Relaxed structures: amorphous Zn64In30Ga6 oxide

A learned potential made each cell by melting and quenching, and DFT then relaxed it at 0 K.

A cell of the glass, with its volume free (Ga3In13O53Zn29), relaxed in r2SCAN+rVV10:
98
Lattice="10.7419 0 0 0 10.7419 0 0 0 10.7419" pbc="T T T"
O 2.648 0.683 0.215
In 6.302 9.571 0.231
O 5.34 2.815 0.384
O 4.141 8.928 0.445
Zn 10.414 2.56 0.565
Zn 8.548 7.106 0.588
O 0.283 9.329 0.632
Zn 3.46 2.424 0.84
O 7.536 5.463 0.816
In 3.402 7.015 0.833
Zn 5.605 4.883 1.018
Ga 1.392 10.64 1.254
O 8.607 2.832 1.433
In 9.215 10.169 1.453
O 5.757 0.162 1.696
O 0.632 3.884 1.692
O 10.711 1.005 1.83
O 7.82 8.568 1.808
In 6.661 2.014 1.966
Zn 4.064 10.053 2.151
O 4.723 6.294 2.268
O 9.666 6.482 2.395
O 2.089 6.926 2.577
O 3.323 2.601 2.716
O 6.24 3.99 2.676
Zn 0.607 5.627 2.698
In 8.155 4.93 2.762
O 2.221 9.988 2.795
Zn 6.052 7.518 2.939
O 8.317 0.601 3.019
Ga 9.546 2.006 3.134
Zn 1.58 3.059 3.266
Zn 8.845 7.939 3.505
O 5.037 9.047 3.581
Zn 1.431 8.199 3.804
Zn 3.412 6.162 3.943
O 6.04 1.749 4.033
In 4.765 3.375 4.018
O 9.234 3.644 3.955
O 7.391 6.531 3.952
O 1.75 4.814 4.231
In 6.475 10.545 4.234
Zn 1.067 10.734 4.223
O 0.323 1.768 4.337
O 10.522 9.036 4.331
O 7.701 9.025 4.806
O 4.857 5.413 5.102
Zn 3.818 9.316 5.088
O 2.796 7.639 5.307
O 2.353 10.524 5.619
O 3.55 2.911 5.703
Zn 9.044 3.941 5.794
In 6.731 6.511 5.914
O 5.124 10.481 6.043
In 9.238 9.187 6.139
Zn 10.714 1.513 6.243
In 1.712 4.233 6.192
O 7.189 4.423 6.226
Zn 3.68 1.128 6.43
Zn 4.603 4.293 6.642
O 10.468 4.904 6.82
O 8.542 7.314 6.875
O 9.087 2.374 7.07
O 10.496 10.52 7.177
O 1.238 2.569 7.301
In 3.285 7.291 7.328
O 5.43 7.532 7.391
Zn 1.638 10.094 7.393
O 3.012 5.259 7.543
Zn 5.955 9.695 7.574
O 7.894 10.038 7.634
Ga 7.078 3.65 7.902
O 2.982 0.571 8.199
O 5.225 3.339 8.19
Zn 10.467 3.31 8.306
In 9.432 6.023 8.262
O 2.236 8.618 8.559
In 8.894 0.883 8.673
O 7.524 5.233 8.796
Zn 8.421 8.804 9.032
Zn 6.068 6.533 9.126
Zn 1.85 1.776 9.161
Zn 3.767 4.409 9.239
O 7.567 2.466 9.278
O 5.48 10.617 9.272
Zn 5.646 1.784 9.517
O 10.625 1.688 9.617
Zn 3.545 10.1 9.649
O 9.729 7.531 9.669
O 10.078 4.531 9.756
O 6.999 7.919 9.991
Zn 0.847 8.054 10.017
O 2.447 3.384 10.136
O 4.673 5.782 10.224
O 1.823 6.456 10.392
O 8.285 10.452 10.368
Zn 8.225 4.019 10.466
Zn 1.099 4.748 10.698

A cell of the glass, with its volume free (Ga2In14O53Zn29), relaxed in r2SCAN+rVV10:
98
Lattice="10.7563 0 0 0 10.7563 0 0 0 10.7563" pbc="T T T"
O 3.323 6.971 0.146
O 7.26 10.747 0.062
O 10.657 4.292 0.162
Zn 4.591 2.017 0.407
O 9.922 9.888 0.459
O 4.085 0.081 0.7
O 3.313 3.448 0.743
O 5.926 5.514 0.681
O 6.28 8.28 0.725
Zn 7.071 3.877 0.847
O 8.858 7.296 0.905
Zn 8.989 0.896 0.965
Zn 4.083 5.208 1.057
Zn 5.839 10.138 1.244
O 6.188 2.306 1.399
O 0.62 6.697 1.472
Zn 10.621 8.518 1.655
In 7.209 6.603 1.939
Zn 2.412 7.272 2.029
O 8.33 4.61 2.25
O 1.862 9.099 2.281
In 10.486 5.025 2.374
Zn 3.207 10.514 2.441
O 9.29 1.475 2.723
Zn 2.78 3.373 2.712
O 3.122 5.576 2.694
O 0.917 3.456 2.9
O 6.581 10.503 3.027
Zn 5.653 1.643 3.122
O 3.681 1.764 3.297
O 9.896 9.197 3.367
Zn 8.296 3.037 3.496
Zn 8.521 10.648 3.499
O 7.023 7.605 3.742
Zn 0.164 1.973 3.874
Zn 1.016 9.539 4.035
O 10.034 6.205 4.149
Zn 5.77 9.089 4.114
O 5.688 4.767 4.211
O 3.993 9.943 4.184
Zn 3.917 5.559 4.422
O 6.96 2.086 4.503
O 1.191 0.589 4.66
In 8.943 8.003 4.765
O 9.699 3.097 4.98
Zn 6.43 6.257 5.139
Zn 1.004 6.589 5.237
In 3.156 0.968 5.312
O 1.83 8.324 5.347
O 8.318 10.101 5.427
Zn 9.203 4.958 5.517
Zn 5.978 3.481 5.626
O 2.467 5.304 5.708
O 4.65 6.978 5.687
In 6.552 0.518 5.887
Zn 3.778 8.77 5.858
O 4.934 1.776 6.171
O 5.735 9.394 6.208
O 7.85 6.907 6.315
O 10.137 8.521 6.543
O 7.726 4.106 6.576
Zn 8.953 2.551 6.71
O 10.64 5.709 6.659
O 2.347 2.396 6.761
In 1.24 4.19 6.98
Ga 9.069 10.072 7.176
O 3.012 10.388 7.151
In 1.33 9.082 7.32
O 5.099 4.296 7.383
In 3.82 5.952 7.414
Zn 6.543 8.12 7.358
O 7.95 0.978 7.457
Zn 0.942 1.492 7.715
Zn 4.081 2.686 7.759
O 10.465 3.048 7.894
In 9.516 6.996 7.855
O 10.689 10.652 7.897
O 2.759 7.602 8.007
In 6.888 4.989 8.316
O 8.164 8.854 8.396
O 5.688 6.785 8.516
O 2.496 4.581 8.652
O 4.903 1.54 9.191
O 8.713 5.627 9.164
In 3.354 0.072 9.328
O 0.266 7.321 9.327
In 7.174 1.424 9.377
O 1.719 1.487 9.634
Zn 9.408 3.534 9.556
O 7.306 3.454 9.687
Ga 2.04 7.626 9.73
O 1.824 9.494 9.657
Zn 0.205 0.121 9.936
O 9.342 1.602 10.001
In 1.674 3.501 10.228
Zn 5.217 7.187 10.331
In 8.174 8.886 10.503
Zn 10.121 6.19 10.61

A cell of the glass, with its volume free (Ga3In13O52Zn28), relaxed in r2SCAN+rVV10:
96
Lattice="10.6657 0 0 0 10.6657 0 0 0 10.6657" pbc="T T T"
O 9.109 4.11 0.014
Zn 4.827 10.117 0.015
Zn 10.434 9.373 0.085
O 8.555 9.86 0.161
Zn 0.319 3.828 0.339
Zn 2.748 5.071 0.328
O 7.023 6.679 0.272
Zn 2.819 1.768 0.471
O 4.251 6.131 0.743
O 5.907 0.869 0.858
O 6.197 3.637 1.355
Zn 0.391 6.813 1.423
Zn 7.609 0.187 1.475
O 1.288 2.403 1.499
Zn 3.43 7.8 1.517
Zn 8.149 3.659 1.604
O 1.232 5.071 1.601
O 5.162 8.749 1.839
Zn 10.432 1.38 1.877
In 7.104 7.661 2.041
O 0.143 10.118 1.966
O 8.583 1.746 2.112
Zn 5.094 5.041 2.133
O 3.705 1.33 2.215
O 9.342 7.185 2.543
Zn 5.549 1.986 2.587
O 1.904 7.502 2.574
Zn 4.188 10.145 2.755
Zn 2.538 2.726 3
O 7.709 9.437 3.014
Zn 9.632 9.052 3.11
O 3.671 4.33 3.34
O 8.902 4.323 3.323
Zn 2.17 5.536 3.334
O 6.239 6.21 3.285
Zn 1.01 0.047 3.721
Ga 9.7 5.933 3.863
O 6.539 2.749 4.029
O 10.652 1.647 4.113
O 2.689 9.926 4.141
O 5.395 0.122 4.17
In 8.57 2.079 4.239
In 7.166 4.688 4.581
O 0.71 5.994 4.587
In 1.659 8.026 4.642
Ga 6.873 9.839 4.668
Zn 5.19 6.901 4.818
O 10.63 9.241 4.818
O 2.777 2.306 4.929
O 3.324 6.954 5.113
O 8.133 0.324 5.371
Zn 4.194 3.65 5.403
O 8.613 6.135 5.409
In 3.797 0.54 5.452
Zn 0.975 2.366 5.624
O 5.527 5.105 5.717
O 6.347 8.335 5.656
O 8.359 3.371 6.026
Zn 9.709 4.848 6.52
In 9.838 10.292 6.542
O 4.995 1.966 6.597
Zn 2.826 6.251 6.849
O 0.836 0.846 6.916
Zn 8.033 7.289 6.93
O 0.509 3.681 6.963
O 3.77 9.917 7.141
In 7.032 2.3 7.23
O 3.526 4.478 7.178
Zn 5.314 8.58 7.283
O 1.34 7.369 7.475
O 8.668 8.967 7.569
Zn 5.406 5.169 7.651
O 8.773 1.138 7.928
Zn 10.176 2.347 8.049
O 9.434 5.941 8.111
O 4.101 7.2 8.077
Zn 4.544 0.784 8.163
O 6.689 6.56 8.206
In 2.197 3.671 8.454
In 2.566 8.74 8.586
O 6.575 3.902 8.727
Zn 1.498 0.712 8.808
O 6.296 1.185 8.877
Ga 0.313 6.633 8.863
In 7.737 10.198 8.997
O 5.88 9.214 9.127
O 0.789 9.689 9.153
O 0.841 2.44 9.47
O 1.412 5.258 9.529
In 7.978 5.431 9.545
O 3.323 0.651 9.639
In 5.299 7.275 9.877
O 3.612 3.397 10.187
In 5.662 2.698 10.251
O 10.473 7.439 10.423
O 3.54 8.613 10.415

A cell of the glass, with its volume free (Ga3In13O52Zn28), relaxed in r2SCAN+rVV10:
96
Lattice="10.8394 0 0 0 10.8394 0 0 0 10.8394" pbc="T T T"
Zn 4.019 5.714 0.032
O 2.82 1.044 0.121
O 7.486 3.548 0.18
O 9.207 9.004 0.29
O 5.674 0.882 0.413
O 10.123 3.762 0.459
O 2.279 3.852 0.636
Zn 9.775 10.741 0.619
In 0.927 2.301 0.713
Zn 6.7 5.347 0.762
Zn 9.909 5.653 0.792
In 2.021 10.01 0.836
In 4.816 8.402 0.937
Zn 1.426 6.951 1.015
O 4.992 4.31 1.073
O 3.333 6.938 1.442
O 8.213 6.125 1.487
O 0.605 0.435 1.631
Zn 8.189 8.04 1.633
Zn 6.982 0.063 1.695
Zn 4.297 0.858 1.846
In 8.703 3.006 1.922
O 6.523 9.012 1.85
O 8.693 0.881 1.998
Ga 3.457 3.857 2.057
O 1.194 8.583 2.2
O 3.716 9.794 2.224
O 0.164 6.044 2.487
O 10.662 2.739 2.841
O 3.449 2.215 2.85
O 5.866 0.497 3.3
Zn 10.464 0.841 3.256
Ga 10.725 7.745 3.298
O 2.7 4.927 3.376
Zn 2.871 6.91 3.37
O 9.063 8.406 3.417
O 7.505 3.247 3.539
In 0.658 4.365 3.777
Zn 5.057 9.626 3.791
Zn 1.89 9.568 4.075
O 0.247 10.434 4.491
O 1.24 7.626 4.59
Zn 3.335 2.125 4.719
Zn 7.85 9.114 4.658
In 6.723 1.62 4.752
Zn 8.228 4.359 4.892
O 6.103 8.482 4.931
O 3.917 6.76 4.959
O 3.5 9.901 5.113
O 1.915 3.238 5.256
O 10.175 4.607 5.379
Zn 3.148 4.866 5.437
O 7.857 6.051 5.726
In 5.903 6.496 5.717
O 7.995 10.823 5.701
O 4.801 1.749 5.845
Zn 10.059 10.7 6.016
O 7.193 3.073 6.192
Zn 3.875 8.327 6.185
Zn 0.984 7.152 6.391
O 4.766 4.756 6.553
Zn 4.162 0.111 6.652
O 10.484 1.672 6.739
In 0.618 3.56 6.905
Zn 8.737 2.411 7.027
O 1.768 5.384 6.954
Zn 9.23 5.754 6.999
Zn 5.472 3.074 7.252
O 5.103 7.365 7.489
O 2.448 7.908 7.518
Zn 3.724 6.001 7.774
O 10.467 7.004 7.768
O 9.952 10.123 7.869
In 7.626 10.488 7.889
O 2.683 0.042 8.031
O 9.556 4.104 8.039
O 5.502 10.515 8.012
In 0.632 0.721 8.509
O 7.851 8.528 8.548
O 7.818 1.601 8.593
O 1.396 2.718 8.682
Ga 2.493 9.162 8.789
Zn 1.068 5.944 8.853
Zn 6.239 7.722 8.961
O 4.7 2.68 9.06
In 9.913 8.431 9.259
O 2.92 5.439 9.386
In 4.362 0.536 9.557
Zn 2.922 3.429 9.553
In 9.037 2.927 9.691
O 0.987 9.528 9.806
O 10.337 1.309 10.192
O 3.735 9.266 10.188
O 0.214 6.689 10.415
O 5.683 6.808 10.573
Zn 5.783 2.771 10.715

A cell of the glass, with its volume free (Ga2In14O53Zn29), relaxed in r2SCAN+rVV10:
98
Lattice="10.7924 0 0 0 10.7924 0 0 0 10.7924" pbc="T T T"
Zn 5.36 1.091 0.212
O 9.491 2.616 0.225
O 4.508 2.75 0.263
In 5.717 4.484 0.338
O 6.652 6.41 0.503
O 3.865 8.064 0.51
O 10.311 10.65 0.627
Zn 3.233 6.253 0.979
O 8.218 8.754 0.962
Zn 8.392 10.697 0.978
O 2.469 1.048 1.21
In 0.439 1.698 1.171
In 5.945 8.446 1.193
In 3.116 9.872 1.308
In 10.319 8.398 1.515
O 5.248 10.421 1.461
Zn 8.191 2.649 1.607
O 9.886 6.311 1.821
O 7.095 4.078 1.93
O 4.302 4.827 1.98
In 3.326 2.903 2.052
In 7.856 6.013 2.269
O 1.307 9.288 2.292
O 1.235 3.462 2.364
O 2.171 6.371 2.539
O 7.814 0.986 2.551
Zn 0.511 5.328 2.717
Zn 6.025 0.49 3.026
O 6.628 7.709 3.038
O 10.53 1.309 3.16
O 3.852 9.103 3.253
O 4.5 1.621 3.513
Zn 2.169 7.975 3.504
O 9.694 8.896 3.52
Zn 3.703 5.573 3.652
Zn 0.988 2.552 4.105
Zn 7.892 8.879 4.077
Zn 8.868 1.264 4.2
In 0.344 10.269 4.178
O 8.129 5.68 4.291
Zn 5.26 8.208 4.311
O 3.116 3.887 4.468
O 6.274 10.053 4.573
In 3.515 10.639 4.565
O 0.559 5.857 4.698
O 1.842 0.95 4.846
Zn 4.67 2.868 4.935
O 4.142 6.848 5.065
O 1.861 9.001 5.135
O 8.381 2.77 5.195
Ga 7.489 4.34 5.341
In 9.65 6.577 5.593
O 9.785 0.222 5.708
Zn 1.777 4.704 5.663
O 8.321 8.12 5.888
O 0.816 3.069 6.027
O 5.754 4.029 5.986
Zn 6.14 0.259 6.27
O 4.168 0.573 6.375
Zn 9.766 3.379 6.47
Zn 4.677 5.627 6.505
In 2.121 7.54 6.557
Zn 2.392 1.859 6.667
O 8.616 4.987 6.762
Zn 8.7 9.827 6.831
O 2.772 5.594 7.117
O 0.133 7.427 7.162
Zn 7.027 7.728 7.264
Zn 10.704 0.922 7.391
O 6.777 9.602 7.395
O 6.623 1.478 7.696
O 5.87 6.363 7.863
O 3.366 8.436 7.925
Zn 3.325 10.332 7.934
O 3.52 2.947 7.975
Zn 5.429 2.924 8.007
O 1.683 0.625 8.106
O 9.879 2.616 8.223
Zn 7.552 5.22 8.405
O 9.319 10.714 8.451
O 8.626 6.824 8.763
Ga 10.504 6.895 8.885
In 2.461 4.497 8.957
Zn 6.145 10.42 9.021
In 8.188 1.862 9.084
O 0.524 5.298 9.219
O 6.77 3.743 9.318
In 4.556 7.441 9.271
O 4.21 0.188 9.57
Zn 2.858 1.624 9.701
Zn 10.456 9.899 9.664
Zn 10.564 3.643 9.773
O 6.153 8.634 9.844
O 3.895 5.578 10.04
O 1.587 2.97 10.226
Zn 7.866 7.682 10.211
O 0.115 8.143 10.187
O 7.179 0.71 10.449
